Relaxed structures: R-3c Al2O3(01-12) on P2/c ScTaO4(010)

1 cell of Al2O3(01-12) on 1 of ScTaO4(010), with [2-1-10] along [100]; the film is strained by +1.9% and −0.9% in the plane and −0.2% along its normal. The learned potential PET-MAD placed the film on the substrate, for up to three pairs of terminations. DFT then relaxed up to 6 Å on each side of the interface, with the rest of the substrate held and the rest of the film rigid, and the same atoms of each slab alone.

The interface (20 Al, 62 O, 8 Sc and 8 Ta atoms), relaxed in r2SCAN+rVV10:
98
Lattice="4.8034 0 0 0.1299 5.1068 0 0 0 51.84" pbc="T T F"
O 3.561 0.28 6.514
O 1.292 2.287 6.513
Sc 4.893 3.837 7.123
Ta 2.425 1.281 7.601
O 3.543 2.829 8.133
O 1.44 4.843 8.138
O 3.469 0.292 9.287
O 1.389 2.269 9.285
Ta 2.499 3.831 9.745
Sc 0.033 1.276 10.504
O 3.742 3.024 10.901
O 1.253 4.637 10.902
O 3.681 0.482 12.179
O 1.187 2.072 12.179
Sc 0.097 3.83 12.534
Ta 2.434 1.277 13.359
O 3.522 2.881 13.767
O 1.476 4.779 13.767
O 3.458 0.328 14.964
O 1.411 2.226 14.964
Ta 2.499 3.83 15.373
Sc 0.032 1.277 16.198
O 3.746 3.035 16.553
O 1.252 4.625 16.553
O 3.681 0.482 17.854
O 1.187 2.072 17.854
Sc 0.097 3.83 18.21
Ta 2.434 1.277 19.034
O 3.522 2.881 19.443
O 1.476 4.779 19.443
O 3.458 0.328 20.64
O 1.411 2.226 20.64
Ta 2.499 3.83 21.049
Sc 0.032 1.277 21.873
O 3.746 3.035 22.229
O 1.252 4.625 22.229
O 3.677 0.482 23.51
O 1.209 2.081 23.491
Sc 0.106 3.831 23.89
Ta 2.436 1.289 24.686
O 3.539 2.87 25.124
O 1.472 4.815 25.11
O 1.305 2.325 26.205
O 3.548 0.272 26.254
Ta 2.492 3.84 26.689
Sc 4.822 1.319 27.495
O 3.293 2.694 27.933
O 1.56 4.931 27.905
O 4.283 0.598 29.335
O 0.441 3.031 29.443
Al 1.165 4.752 29.73
Al 3.575 2.349 29.784
O 2.065 1.181 30.37
O 2.649 3.778 30.406
Al 3.462 0.093 31.125
Al 1.113 2.578 31.127
O 4.238 1.857 31.527
O 0.438 4.428 31.501
O 2.726 0.149 32.833
O 1.859 2.701 32.825
Al 3.512 1.945 33.211
Al 1.183 4.497 33.186
O 0.144 0.826 33.904
O 4.475 3.375 33.906
Al 1.104 2.256 34.601
Al 3.567 4.812 34.605
O 2.761 1.5 34.959
O 1.89 4.056 34.958
O 0.382 2.343 36.305
O 4.315 4.901 36.302
Al 3.509 1.587 36.657
Al 1.168 4.143 36.66
O 2 0.467 37.366
O 2.601 3.027 37.36
Al 1.091 1.907 38.071
Al 3.561 4.458 38.067
O 4.218 1.151 38.423
O 0.415 3.701 38.425
O 1.84 1.996 39.768
O 2.84 4.544 39.77
Al 3.496 1.237 40.126
Al 1.163 3.789 40.123
O 0.125 0.122 40.826
O 4.458 2.668 40.832
Al 1.084 1.552 41.528
Al 3.549 4.106 41.534
O 2.733 0.791 41.918
O 1.881 3.349 41.918
O 0.358 1.602 43.189
O 4.306 4.164 43.187
Al 3.474 0.883 43.634
Al 1.171 3.431 43.651
O 2.578 2.316 44.401
O 2.123 4.856 44.432
Al 0.934 1.208 44.916
Al 3.685 3.779 44.909
O 4.239 0.331 45.309
O 0.352 2.878 45.33

The strained slab of R-3c Al2O3(01-12) alone (20 Al and 30 O atoms), relaxed in r2SCAN+rVV10:
50
Lattice="4.8034 0 0 0.1299 5.1068 0 0 0 30.24" pbc="T T F"
O 4.275 0.644 7.161
O 0.388 3.191 7.18
Al 3.692 2.316 7.571
Al 1.074 4.853 7.577
O 2.048 1.209 8.09
O 2.634 3.775 8.061
Al 3.458 0.098 8.836
Al 1.151 2.645 8.851
O 4.268 1.926 9.298
O 0.453 4.473 9.299
O 2.747 0.176 10.564
O 1.892 2.736 10.564
Al 3.541 1.976 10.962
Al 1.208 4.528 10.956
O 0.169 0.857 11.664
O 4.503 3.403 11.669
Al 1.13 2.284 12.351
Al 3.593 4.84 12.354
O 2.787 1.528 12.709
O 1.916 4.084 12.707
O 0.408 2.371 14.054
O 4.342 4.929 14.051
Al 3.535 1.615 14.406
Al 1.194 4.17 14.41
O 2.026 0.495 15.116
O 2.627 3.055 15.11
Al 1.118 1.934 15.82
Al 3.588 4.486 15.817
O 4.244 1.179 16.173
O 0.442 3.729 16.175
O 1.866 2.024 17.517
O 2.866 4.572 17.52
Al 3.522 1.265 17.876
Al 1.19 3.817 17.872
O 0.151 0.15 18.576
O 4.484 2.696 18.582
Al 1.111 1.58 19.277
Al 3.576 4.134 19.283
O 2.76 0.819 19.667
O 1.908 3.377 19.667
O 0.384 1.63 20.939
O 4.333 4.192 20.937
Al 3.501 0.911 21.384
Al 1.197 3.458 21.4
O 2.605 2.344 22.151
O 2.15 4.884 22.182
Al 0.96 1.236 22.666
Al 3.711 3.807 22.659
O 4.265 0.359 23.058
O 0.378 2.906 23.079
